Relaxed structures from a DFT study of an O vacancy holding one H in amorphous In-Ga-Zn oxide (In:Ga:Zn = 2:1:1)

They can include metastable forms and reference structures, such as a clean host or a free molecule. Learned potentials proposed many of the starting structures, and made any amorphous part.

A periodic cell (Ga18HIn36O98Zn18, charge +1), relaxed in r2SCAN:
171
Lattice="12.9428 0 0 0 12.9428 0 0 0 12.9428" pbc="T T T"
O 3.308 5.777 0.004
O 8.733 11.618 0.026
O 1.819 2.65 0.18
O 9.162 3.984 0.157
O 6.995 8.876 0.167
In 12.368 9.3 0.527
O 2.408 12.523 0.472
O 10.071 0.97 0.62
O 10.002 8.696 0.71
Zn 5.478 10.074 0.717
In 3.613 1.333 0.82
O 12.226 2.966 0.869
In 1.378 6.324 0.904
Zn 7.032 7.117 0.865
Zn 8.493 9.922 0.924
In 4.967 4.907 1.1
O 3.642 9.513 1.269
O 11.193 11.254 1.277
O 6.057 11.749 1.403
Zn 2.564 11.164 1.808
Ga 0.893 2.888 1.908
Ga 8.746 4.548 1.913
Zn 9.371 12.37 1.903
In 7.087 2.044 1.995
O 12.457 7.694 1.953
O 10.739 5.188 2.059
O 5.507 6.832 2.064
O 0.759 10.3 2.114
In 10.815 2.094 2.163
O 6.749 4.178 2.228
O 8.306 6.374 2.215
In 10.301 7.253 2.231
O 1.006 4.724 2.269
O 5.08 1.677 2.376
O 2.373 2.016 2.707
Ga 12.309 11.519 2.695
O 8.998 2.912 2.803
O 3.79 4.669 2.798
O 2.332 7.054 2.778
O 8.414 10.62 2.819
O 7.804 0.299 2.911
In 4.182 8.179 2.961
O 0.294 0.071 3.142
Ga 6.733 11.6 3.09
Zn 12.141 4.704 3.335
In 1.001 8.591 3.282
O 10.552 0.357 3.405
O 3.06 12.092 3.433
O 12.411 2.758 3.459
O 5.459 9.818 3.466
Ga 2.204 5.305 3.561
In 6.473 5.811 3.683
Ga 1.983 0.56 3.782
In 4.306 2.968 3.801
H 11.417 10.748 3.817
O 10.074 7.854 4.254
In 9.513 10.062 4.516
In 8.851 0.955 4.628
O 0.106 5.865 4.563
O 2.784 9.187 4.628
O 5.046 7.149 4.694
In 12.14 1.006 4.797
In 4.143 10.972 4.829
O 6.018 12.089 4.76
O 12.838 8.875 4.893
Zn 6.157 8.714 4.981
O 5.46 4.404 5.069
O 2.522 4.509 5.162
O 7.91 5.562 5.25
Zn 11.689 7.347 5.193
O 7.267 2.245 5.26
O 1.287 1.364 5.377
Zn 5.837 0.933 5.538
O 4.077 1.764 5.451
O 7.905 9.143 5.535
O 8.744 11.951 5.603
Zn 8.729 7.308 5.692
O 10.432 1.698 5.791
Ga 7.079 3.971 5.927
Ga 12.542 10.325 5.981
O 12.678 12.144 5.984
In 4.156 5.788 6.195
O 10.76 9.99 6.236
Ga 0.686 5.641 6.331
Ga 2.269 8.639 6.352
O 5.364 9.908 6.379
O 3.081 11.88 6.399
In 2.485 2.802 6.477
O 2.19 6.793 6.458
In 7.13 11.005 6.711
Zn 1.398 12.758 6.68
O 12.127 6.661 6.944
Zn 10.111 11.59 7.016
O 0.867 9.607 7.157
O 5.935 12.882 7.389
O 0.897 4.184 7.497
O 5.375 6.946 7.505
Ga 9.988 1.699 7.566
O 3.675 4.214 7.636
O 8.898 7.53 7.647
O 6.866 4.336 7.745
Ga 4.069 12.738 7.689
O 2.669 1.142 7.92
Ga 5.078 8.77 7.866
O 3.272 8.937 7.9
O 8.185 1.79 8.035
Zn 12.726 8.101 8.048
O 10.459 0.046 8.179
O 10.431 3.322 8.229
O 8.681 10.775 8.223
In 7.24 6.426 8.355
Zn 5.211 3.639 8.662
Zn 10.536 6.489 8.747
Ga 6.831 0.858 8.831
Zn 2.259 4.849 8.843
Ga 9.174 9.067 8.754
O 6.517 9.236 8.838
O 12.934 1.664 8.923
Zn 8.543 3.62 8.883
O 10.992 8.615 8.922
In 2.116 10.29 9.032
O 3.899 11.531 9.018
In 12.221 3.737 9.147
O 0.37 11.467 9.231
O 5.414 1.857 9.408
O 8.946 5.5 9.382
Ga 1.753 1.491 9.499
O 12.19 5.795 9.536
In 11.884 0.035 9.687
O 0.857 8.561 9.653
Zn 9.058 12.142 9.795
O 1.558 3.196 10.298
O 6.657 6.755 10.317
In 12.203 9.875 10.272
O 7.296 12.755 10.262
O 2.423 5.896 10.384
O 4.684 4.237 10.492
O 10.668 11.237 10.507
O 8.743 8.813 10.607
O 7.753 3.314 10.73
O 2.315 0.387 10.803
O 10.06 0.734 10.783
In 0.502 6.847 10.867
In 6.561 8.994 10.908
In 4.138 12.106 10.964
In 4.725 6.237 11.079
O 11.358 3.369 11.167
O 4.53 8.254 11.209
O 2.533 10.696 11.2
In 5.84 2.512 11.433
In 8.037 5.347 11.354
O 11.743 8.276 11.642
O 12.699 0.357 11.744
O 5.652 10.803 11.738
In 2.817 4.064 11.762
Ga 9.926 8.088 11.83
In 9.22 2.187 11.944
In 0.078 2.379 11.949
Ga 1.295 12.126 11.929
O 12.937 10.772 12.123
O 4.951 0.624 12.152
O 9.708 6.32 12.166
In 2.987 9.001 12.262
O 0.173 5.415 12.416
In 10.797 12.264 12.388
In 6.88 12.48 12.453
O 6.346 5.668 12.625
O 1.261 8.043 12.68
In 11.147 4.815 12.771
O 7.316 1.635 12.877
O 4.465 3.162 12.93

A periodic cell (Ga18HIn36O98Zn18, charge +1), relaxed in HSE06:
171
Lattice="12.9428 0 0 0 12.9428 0 0 0 12.9428" pbc="T T T"
O 8.719 11.637 0.04
O 1.814 2.659 0.146
O 9.188 3.973 0.152
O 6.989 8.879 0.183
In 12.376 9.292 0.519
O 2.426 12.526 0.457
O 10.061 0.976 0.635
O 9.971 8.676 0.717
Zn 5.477 10.078 0.734
In 3.618 1.34 0.81
O 12.227 2.947 0.858
In 1.415 6.305 0.884
Zn 7.019 7.114 0.876
Zn 8.492 9.934 0.931
In 4.964 4.893 1.107
O 3.642 9.507 1.274
O 11.2 11.251 1.257
O 6.065 11.753 1.414
Zn 2.575 11.171 1.803
Ga 0.892 2.895 1.878
Ga 8.756 4.556 1.899
Zn 9.366 12.39 1.915
In 7.079 2.059 2.004
O 10.747 5.205 2.046
O 12.434 7.737 1.967
O 5.499 6.818 2.075
O 0.769 10.306 2.102
In 10.809 2.109 2.161
O 6.749 4.183 2.22
O 1.007 4.725 2.247
O 8.313 6.37 2.21
In 10.302 7.259 2.238
O 5.07 1.714 2.37
O 2.359 2.008 2.664
Ga 12.316 11.512 2.672
O 8.997 2.929 2.786
O 3.758 4.675 2.782
O 2.323 7.062 2.767
O 8.422 10.644 2.835
O 7.797 0.33 2.931
In 4.181 8.163 2.971
O 0.279 0.071 3.129
Ga 6.748 11.629 3.095
Zn 12.151 4.706 3.318
In 1.011 8.606 3.258
O 10.54 0.388 3.408
O 12.401 2.759 3.447
O 3.047 12.094 3.439
O 5.434 9.808 3.471
Ga 2.165 5.317 3.574
Ga 1.967 0.567 3.747
In 6.477 5.803 3.678
In 4.282 2.995 3.794
H 11.416 10.762 3.805
O 10.087 7.851 4.258
O 0.176 5.841 4.545
In 9.514 10.06 4.521
In 8.86 0.958 4.643
O 2.791 9.183 4.633
O 5.062 7.139 4.691
In 12.143 1.008 4.781
In 4.143 10.968 4.814
O 6.015 12.086 4.758
O 12.852 8.906 4.859
Zn 6.147 8.724 4.985
O 5.473 4.407 5.053
O 2.565 4.493 5.146
O 7.91 5.563 5.234
Zn 11.73 7.367 5.167
O 1.295 1.381 5.345
O 7.289 2.243 5.285
O 4.086 1.793 5.437
Zn 5.832 0.943 5.537
O 7.909 9.146 5.517
O 8.739 11.957 5.606
Zn 8.73 7.309 5.699
O 10.447 1.66 5.812
Ga 7.085 3.978 5.918
Ga 12.557 10.339 5.963
O 12.71 12.151 5.955
In 4.17 5.783 6.185
O 10.776 10.017 6.214
Ga 0.706 5.652 6.337
O 2.217 6.79 6.441
Ga 2.273 8.637 6.355
O 5.381 9.915 6.397
O 3.11 11.884 6.381
In 2.498 2.808 6.466
Zn 1.434 12.773 6.625
In 7.131 11.02 6.683
O 12.162 6.675 6.906
Zn 10.091 11.582 7.033
O 0.859 9.595 7.146
O 5.931 12.885 7.398
O 0.906 4.183 7.485
O 5.373 6.949 7.494
Ga 9.999 1.685 7.584
O 3.685 4.213 7.625
O 6.872 4.341 7.735
O 8.85 7.532 7.662
Ga 4.069 12.723 7.692
O 2.667 1.14 7.903
Ga 5.077 8.769 7.872
O 3.27 8.954 7.902
Zn 12.688 8.112 8.048
O 8.2 1.775 8.06
O 10.464 0.032 8.207
O 10.44 3.309 8.234
O 8.651 10.765 8.218
In 7.217 6.421 8.369
Zn 5.217 3.646 8.663
Ga 6.831 0.855 8.839
Zn 10.506 6.499 8.82
Ga 9.123 9.058 8.772
Zn 8.544 3.611 8.889
Zn 2.273 4.815 8.854
O 10.951 8.605 8.937
O 6.496 9.2 8.882
O 12.929 1.662 8.972
In 2.095 10.276 9.046
O 3.865 11.541 9.029
In 12.222 3.741 9.14
O 0.349 11.436 9.25
O 5.431 1.868 9.416
O 8.922 5.493 9.388
Ga 1.762 1.481 9.49
O 12.196 5.799 9.516
In 11.892 0.023 9.707
O 0.827 8.556 9.656
Zn 9.068 12.156 9.802
O 1.611 3.186 10.27
O 6.644 6.732 10.326
In 12.182 9.867 10.288
O 7.308 12.767 10.274
O 2.413 5.886 10.391
O 4.687 4.243 10.496
O 10.67 11.249 10.534
O 8.722 8.805 10.629
O 2.298 0.361 10.788
O 10.071 0.753 10.812
O 7.749 3.312 10.753
In 0.506 6.839 10.859
In 6.543 8.984 10.937
In 4.124 12.093 10.973
In 4.729 6.226 11.105
O 11.42 3.392 11.153
O 2.543 10.675 11.202
O 4.536 8.23 11.273
In 5.837 2.506 11.432
In 8.024 5.341 11.354
In 2.832 4.05 11.746
O 11.726 8.284 11.654
O 5.645 10.808 11.745
O 12.696 0.341 11.76
Ga 9.913 8.079 11.846
In 0.08 2.358 11.938
Ga 1.294 12.113 11.93
In 9.183 2.169 11.97
O 4.943 0.619 12.14
O 9.708 6.302 12.132
O 0.02 10.745 12.121
In 2.983 9 12.279
O 0.152 5.456 12.427
In 10.778 12.28 12.4
In 6.865 12.477 12.456
O 6.347 5.659 12.637
O 1.273 8.026 12.683
In 11.152 4.812 12.755
O 7.294 1.629 12.893
O 4.468 3.156 12.92
O 3.318 5.748 12.938

A periodic cell (Ga18HIn36O98Zn18, net moment 1 μB), relaxed in r2SCAN:
171
Lattice="12.9428 0 0 0 12.9428 0 0 0 12.9428" pbc="T T T"
O 1.89 2.75 0.11
O 9.107 4.053 0.062
O 7.104 8.867 0.096
O 8.666 11.651 0.092
O 2.548 12.574 0.496
In 12.229 9.277 0.577
Zn 5.608 9.965 0.619
O 10.072 0.984 0.729
O 10.011 8.656 0.661
In 3.633 1.476 0.761
In 1.345 6.381 0.929
Zn 7.079 7.12 0.858
O 12.315 2.794 0.994
Zn 8.574 9.899 0.986
In 4.932 5.007 1.097
O 3.759 9.519 1.217
O 11.297 11.186 1.333
O 5.669 11.769 1.422
Zn 3.552 11.47 1.724
Ga 1.02 3.048 1.788
Ga 8.789 4.596 1.844
O 10.735 5.19 1.885
O 12.59 7.654 1.86
Zn 9.105 12.496 1.871
In 7.026 2.151 2.043
O 5.546 6.886 2.057
O 6.733 4.266 2.17
O 8.323 6.405 2.228
In 10.819 2.118 2.288
O 0.895 4.788 2.256
O 5.01 1.78 2.383
In 10.334 7.253 2.407
O 2.32 2.064 2.681
O 8.951 2.944 2.719
O 3.619 4.727 2.674
O 2.305 7.133 2.795
O 8.23 10.705 2.78
O 7.642 0.334 2.936
Ga 11.889 11.886 2.898
In 4.167 8.167 2.984
O 0.118 0.346 3.112
In 1.037 8.854 3.113
Ga 6.535 11.572 3.066
O 10.442 0.096 3.43
O 5.457 9.841 3.452
O 2.921 12.058 3.465
Ga 2.018 5.386 3.624
O 10.764 8.891 3.572
Ga 1.873 0.581 3.686
Zn 11.765 4.849 3.707
In 6.561 5.848 3.693
O 11.959 2.927 3.825
In 4.156 3.095 3.8
H 12.345 10.785 3.914
O 10.526 6.271 4.413
In 9.308 9.99 4.495
O 0.365 5.77 4.587
O 2.902 9.206 4.641
In 8.686 0.675 4.74
O 5.074 7.136 4.682
O 5.821 12.173 4.666
Zn 6.276 8.713 4.892
In 4.106 10.958 4.891
In 12.131 1.171 4.965
O 5.473 4.382 4.996
Zn 11.704 7.636 5.044
O 8.098 8.396 4.976
O 0.312 8.793 5.032
O 2.71 4.441 5.071
O 7.231 2.117 5.279
O 7.891 5.35 5.286
O 1.291 1.421 5.353
Zn 5.694 0.944 5.454
O 4.027 1.837 5.469
Zn 9.075 6.844 5.592
O 8.519 11.699 5.732
Ga 12.596 10.414 5.848
O 10.275 1.393 5.864
Ga 7.024 3.839 5.902
In 4.176 5.789 6.111
O 10.822 10.032 6.104
O 12.667 12.254 6.057
Ga 2.116 8.641 6.257
O 5.52 9.858 6.296
Ga 0.588 5.756 6.395
O 3.108 11.946 6.444
In 2.457 2.874 6.482
O 2.184 6.782 6.577
Zn 1.433 12.816 6.647
O 12.087 6.826 6.923
Zn 10.107 11.515 7.026
O 0.861 9.79 7.181
In 6.99 11.006 7.222
O 5.931 12.901 7.441
O 0.883 4.242 7.484
O 5.391 6.934 7.497
O 3.686 4.275 7.61
O 8.954 7.523 7.591
Ga 9.993 1.595 7.656
O 6.839 4.263 7.724
Ga 4.053 12.85 7.731
Ga 5.032 8.733 7.761
O 3.253 9.018 7.759
O 2.658 1.222 7.949
Zn 12.742 8.264 8.008
O 8.196 1.769 8.064
O 10.5 3.226 8.24
In 7.291 6.352 8.221
O 8.769 10.7 8.323
O 10.423 12.873 8.287
Zn 5.181 3.655 8.647
Zn 10.608 6.447 8.617
Zn 2.283 5.093 8.67
Zn 8.571 3.593 8.84
Ga 9.289 8.986 8.753
O 6.355 9.492 8.775
Ga 6.83 0.9 8.879
O 12.916 1.611 8.918
O 11.077 8.668 8.961
In 2.146 10.322 8.997
O 3.898 11.601 9.025
In 12.274 3.706 9.203
O 8.976 5.456 9.271
O 5.389 1.869 9.417
O 0.415 11.491 9.394
Ga 1.73 1.503 9.534
O 12.199 5.766 9.519
O 0.905 8.589 9.632
In 11.896 0.012 9.772
Zn 9.116 12.098 9.889
O 6.698 6.812 10.185
O 7.327 12.725 10.241
O 1.44 3.193 10.332
O 2.424 5.943 10.303
In 12.294 9.89 10.374
O 4.691 4.294 10.453
O 8.744 8.815 10.562
O 7.758 3.301 10.693
O 10.712 11.213 10.683
In 0.51 6.859 10.842
In 6.592 9.024 10.824
O 2.317 0.428 10.854
O 10.078 0.723 10.881
In 4.141 12.139 10.975
In 4.788 6.289 11.054
O 11.348 3.339 11.238
O 4.577 8.31 11.171
O 2.583 10.717 11.213
In 8.045 5.359 11.273
In 5.854 2.591 11.428
O 11.758 8.269 11.643
In 2.785 4.184 11.668
O 5.712 10.837 11.709
O 12.729 0.323 11.836
Ga 9.929 8.096 11.794
In 9.231 2.217 11.992
In 0.083 2.364 12.003
O 9.744 6.316 11.976
Ga 1.356 12.108 12.006
O 4.979 0.686 12.111
In 3 8.996 12.259
O 0.117 10.71 12.266
O 0.226 5.375 12.375
In 6.842 12.53 12.437
In 10.824 12.297 12.512
O 6.365 5.728 12.561
O 1.292 8.01 12.577
In 11.155 4.89 12.735
O 7.322 1.647 12.915
O 4.49 3.261 12.88
O 3.331 5.872 12.863

A periodic cell (Ga18HIn36O98Zn18, net moment 1 μB), relaxed in HSE06:
171
Lattice="12.9428 0 0 0 12.9428 0 0 0 12.9428" pbc="T T T"
O 9.12 4.056 0.046
O 1.904 2.747 0.082
O 7.098 8.874 0.105
O 8.65 11.672 0.106
O 2.571 12.579 0.482
In 12.197 9.3 0.587
Zn 5.599 9.974 0.613
O 10.064 1.006 0.734
In 3.652 1.474 0.744
O 9.998 8.659 0.673
In 1.334 6.389 0.926
Zn 7.063 7.122 0.864
O 12.349 2.748 1.02
Zn 8.566 9.914 0.993
In 4.926 4.991 1.087
O 3.756 9.516 1.216
O 11.301 11.212 1.31
O 5.671 11.77 1.424
Zn 3.54 11.465 1.73
Ga 1.061 3.056 1.756
Ga 8.795 4.606 1.825
O 10.734 5.208 1.866
O 12.605 7.698 1.857
Zn 9.089 12.52 1.877
In 7.03 2.156 2.029
O 5.532 6.87 2.055
O 6.726 4.263 2.15
O 0.925 4.787 2.237
O 8.322 6.403 2.223
In 10.818 2.131 2.288
O 5.016 1.8 2.361
In 10.327 7.252 2.412
O 2.329 2.054 2.659
O 8.946 2.956 2.684
O 3.631 4.714 2.67
O 2.313 7.133 2.792
O 8.225 10.717 2.796
Ga 11.876 11.901 2.89
O 7.636 0.355 2.954
In 4.172 8.16 2.984
O 0.103 0.357 3.12
In 1.057 8.857 3.109
Ga 6.532 11.579 3.065
O 10.431 0.107 3.419
O 5.445 9.834 3.455
O 2.903 12.057 3.468
Ga 2.027 5.384 3.615
O 10.731 8.884 3.574
Ga 1.861 0.586 3.667
Zn 11.743 4.848 3.737
In 6.543 5.82 3.671
In 4.161 3.092 3.788
O 11.877 2.927 3.868
H 12.324 10.765 3.862
O 10.529 6.287 4.415
In 9.3 9.991 4.503
O 0.375 5.746 4.58
O 5.086 7.12 4.668
O 2.917 9.202 4.656
O 5.801 12.175 4.651
In 8.689 0.666 4.751
Zn 6.265 8.708 4.899
In 4.105 10.956 4.881
In 12.135 1.173 4.964
O 5.478 4.372 4.988
Zn 11.71 7.653 5.043
O 8.093 8.424 5.017
O 0.315 8.821 5.012
O 2.727 4.452 5.064
O 7.893 5.331 5.233
O 1.294 1.446 5.335
O 7.248 2.105 5.313
Zn 5.695 0.943 5.448
O 4.034 1.854 5.455
Zn 9.046 6.839 5.57
O 8.501 11.697 5.739
Ga 12.606 10.42 5.849
O 10.287 1.329 5.887
Ga 7.031 3.84 5.888
O 12.712 12.253 6.013
In 4.188 5.789 6.1
O 10.831 10.063 6.089
Ga 2.127 8.645 6.266
O 5.525 9.862 6.307
Ga 0.604 5.762 6.385
O 3.135 11.957 6.429
In 2.473 2.887 6.468
O 2.199 6.787 6.56
Zn 1.467 12.837 6.606
O 12.113 6.836 6.911
Zn 10.084 11.517 7.032
O 0.863 9.779 7.18
In 6.983 10.997 7.237
O 0.898 4.244 7.47
O 5.405 6.943 7.477
O 5.929 12.886 7.465
O 3.701 4.281 7.594
O 8.939 7.511 7.614
Ga 10.005 1.582 7.672
O 6.855 4.276 7.706
Ga 4.051 12.841 7.739
Ga 5.03 8.734 7.762
O 3.252 9.02 7.777
O 2.664 1.23 7.944
Zn 12.722 8.274 8.015
O 8.214 1.76 8.088
O 10.516 3.212 8.247
In 7.284 6.353 8.239
O 8.757 10.687 8.324
O 10.434 12.861 8.311
Zn 5.195 3.672 8.643
Zn 10.6 6.444 8.645
Zn 2.292 5.087 8.657
Zn 8.579 3.588 8.846
Ga 9.275 8.976 8.768
O 6.333 9.495 8.793
Ga 6.836 0.898 8.883
O 12.911 1.601 8.947
O 11.06 8.66 8.982
In 2.129 10.307 9.013
O 3.86 11.609 9.035
In 12.278 3.696 9.218
O 8.962 5.45 9.284
O 5.414 1.888 9.415
O 0.399 11.463 9.406
Ga 1.731 1.496 9.531
O 12.202 5.753 9.518
O 0.884 8.584 9.641
In 11.908 12.94 9.79
Zn 9.131 12.105 9.895
O 6.686 6.808 10.189
O 7.342 12.732 10.245
O 1.448 3.177 10.333
O 2.409 5.924 10.299
O 4.693 4.308 10.449
In 12.29 9.883 10.401
O 8.729 8.817 10.575
O 7.755 3.306 10.709
O 10.724 11.224 10.713
O 2.303 0.404 10.842
In 0.517 6.847 10.838
In 6.58 9.021 10.832
O 10.086 0.739 10.9
In 4.127 12.127 10.98
In 4.795 6.283 11.082
O 4.588 8.293 11.224
O 2.591 10.703 11.216
O 11.381 3.347 11.25
In 8.037 5.36 11.271
In 5.855 2.588 11.417
In 2.794 4.176 11.646
O 11.744 8.283 11.665
O 5.711 10.844 11.702
O 12.729 0.313 11.847
Ga 9.917 8.104 11.808
In 9.212 2.216 12.004
In 0.083 2.348 12.015
O 9.727 6.324 11.966
Ga 1.357 12.099 12.013
O 4.981 0.68 12.087
In 2.994 8.996 12.268
O 0.155 10.681 12.281
O 0.195 5.405 12.388
In 6.836 12.529 12.423
In 10.804 12.329 12.519
O 6.369 5.724 12.562
O 1.318 7.976 12.55
In 11.142 4.912 12.713
O 7.312 1.641 12.912
O 4.499 3.25 12.859
O 3.333 5.838 12.853

A periodic cell (Ga18HIn36O98Zn18, charge -1), relaxed in r2SCAN:
171
Lattice="12.9428 0 0 0 12.9428 0 0 0 12.9428" pbc="T T T"
O 4.481 3.274 0.013
O 3.337 5.917 0.008
O 8.731 11.679 0.04
O 9.132 4.084 0.086
O 7.025 8.929 0.12
O 1.854 2.743 0.258
In 12.387 9.345 0.518
O 2.463 12.59 0.486
O 10.011 8.707 0.628
O 10.074 1.011 0.667
Zn 5.519 10.115 0.675
In 3.61 1.435 0.851
Zn 7.072 7.179 0.869
Zn 8.55 9.948 0.913
O 12.238 2.905 0.953
In 1.344 6.38 0.965
In 4.958 5.027 1.151
O 3.705 9.533 1.242
O 11.285 11.248 1.296
O 5.879 11.874 1.326
Zn 2.674 11.219 1.806
Ga 8.805 4.65 1.858
O 10.762 5.271 1.904
O 12.525 7.744 1.947
Zn 9.279 12.464 1.922
In 7.052 2.189 2.031
Ga 0.837 2.969 2.032
O 0.888 10.324 1.999
O 5.566 6.914 2.089
O 6.747 4.305 2.21
O 8.341 6.451 2.202
In 10.794 2.109 2.265
O 0.892 4.804 2.318
O 5.035 1.815 2.402
In 10.338 7.348 2.375
O 8.981 3.02 2.744
O 8.186 10.778 2.715
Ga 12.419 11.519 2.736
O 2.309 2.081 2.797
O 3.658 4.777 2.759
O 2.309 7.126 2.812
O 7.698 0.399 2.908
In 4.175 8.193 2.977
Ga 6.529 11.751 3.018
O 0.236 0.226 3.105
H 10.218 9.006 3.226
In 1.023 8.7 3.289
O 10.432 0.333 3.46
Zn 11.915 4.87 3.522
O 5.386 9.886 3.472
O 2.947 12.117 3.49
O 12.262 2.895 3.6
Ga 2.059 5.368 3.666
In 6.582 5.912 3.736
In 4.149 3.09 3.826
Ga 1.921 0.617 3.905
O 10.509 6.456 4.363
In 9.037 9.988 4.418
In 8.737 0.802 4.714
O 0.358 5.797 4.666
O 5.011 7.139 4.702
O 2.826 9.215 4.651
O 5.806 12.218 4.651
O 7.949 8.28 4.766
In 12.1 1.027 4.87
Zn 6.158 8.751 4.926
Ga 12.035 10.524 4.895
In 4.07 11.026 4.881
O 5.469 4.391 5.037
O 0.01 8.858 5.024
O 2.644 4.407 5.142
Zn 11.873 7.333 5.248
O 7.212 2.15 5.295
O 7.927 5.352 5.286
O 3.945 1.745 5.408
Zn 5.692 0.973 5.498
O 1.168 1.34 5.47
Zn 9.05 6.91 5.598
O 8.491 11.803 5.705
O 10.32 1.61 5.829
O 10.555 9.903 5.833
Ga 7.035 3.865 5.926
O 12.269 12.056 6.015
In 4.193 5.76 6.167
O 5.532 9.927 6.342
Ga 2.322 8.658 6.365
In 2.39 2.752 6.502
Ga 0.75 5.681 6.48
O 2.267 6.8 6.506
O 2.885 11.895 6.455
Zn 10.223 11.523 6.883
Zn 0.947 11.76 6.997
O 12.23 6.724 7.08
O 1.068 9.739 7.188
In 7.017 11.124 7.218
O 5.826 0.001 7.43
O 5.498 6.944 7.46
O 8.908 7.583 7.529
Ga 9.992 1.631 7.616
O 0.922 4.187 7.575
O 3.695 4.252 7.633
Ga 3.889 12.827 7.678
O 6.865 4.268 7.754
Ga 5.189 8.734 7.802
Zn 12.764 8.417 7.856
O 3.409 8.906 7.888
O 2.897 1.411 8.093
O 8.191 1.759 8.053
In 7.343 6.348 8.25
O 8.847 10.743 8.226
O 10.46 12.904 8.203
O 10.474 3.237 8.293
Zn 5.181 3.644 8.676
Zn 10.682 6.487 8.687
Ga 9.263 9.019 8.712
O 11.079 8.667 8.849
O 6.495 9.517 8.796
Ga 6.804 0.906 8.864
Zn 8.575 3.603 8.872
Zn 2.336 4.855 8.877
O 0.03 1.681 8.967
O 3.911 11.59 9.012
In 2.264 10.208 9.1
O 0.46 11.55 9.054
In 12.249 3.71 9.235
O 9.031 5.508 9.274
Ga 1.795 1.55 9.543
O 5.465 1.925 9.504
O 12.197 5.741 9.636
O 0.899 8.603 9.636
In 11.92 0.061 9.711
Zn 9.138 12.162 9.778
O 6.719 6.83 10.208
O 7.324 12.687 10.184
In 12.278 9.914 10.253
O 1.551 3.23 10.385
O 2.449 5.948 10.383
O 4.684 4.303 10.5
O 8.784 8.833 10.545
O 10.757 11.273 10.552
O 7.789 3.366 10.714
O 2.316 0.393 10.82
O 10.069 0.755 10.814
In 0.532 6.88 10.855
In 6.611 9.061 10.867
In 4.166 12.171 10.963
In 4.797 6.292 11.064
O 4.572 8.316 11.134
O 2.612 10.706 11.227
O 11.374 3.339 11.251
In 8.076 5.402 11.302
In 5.862 2.626 11.485
O 11.791 8.323 11.6
O 5.703 10.863 11.697
O 12.723 0.373 11.776
In 2.798 4.181 11.826
Ga 9.971 8.122 11.79
In 9.264 2.247 11.976
In 0.126 2.391 12.049
O 9.794 6.338 11.983
Ga 1.345 12.157 11.978
O 4.959 0.714 12.14
O 0.084 10.782 12.075
In 3.029 8.975 12.278
O 0.244 5.416 12.411
In 10.817 12.311 12.447
In 6.88 12.559 12.441
O 6.369 5.757 12.586
O 1.279 8.055 12.649
In 11.184 4.879 12.757
O 7.332 1.703 12.894
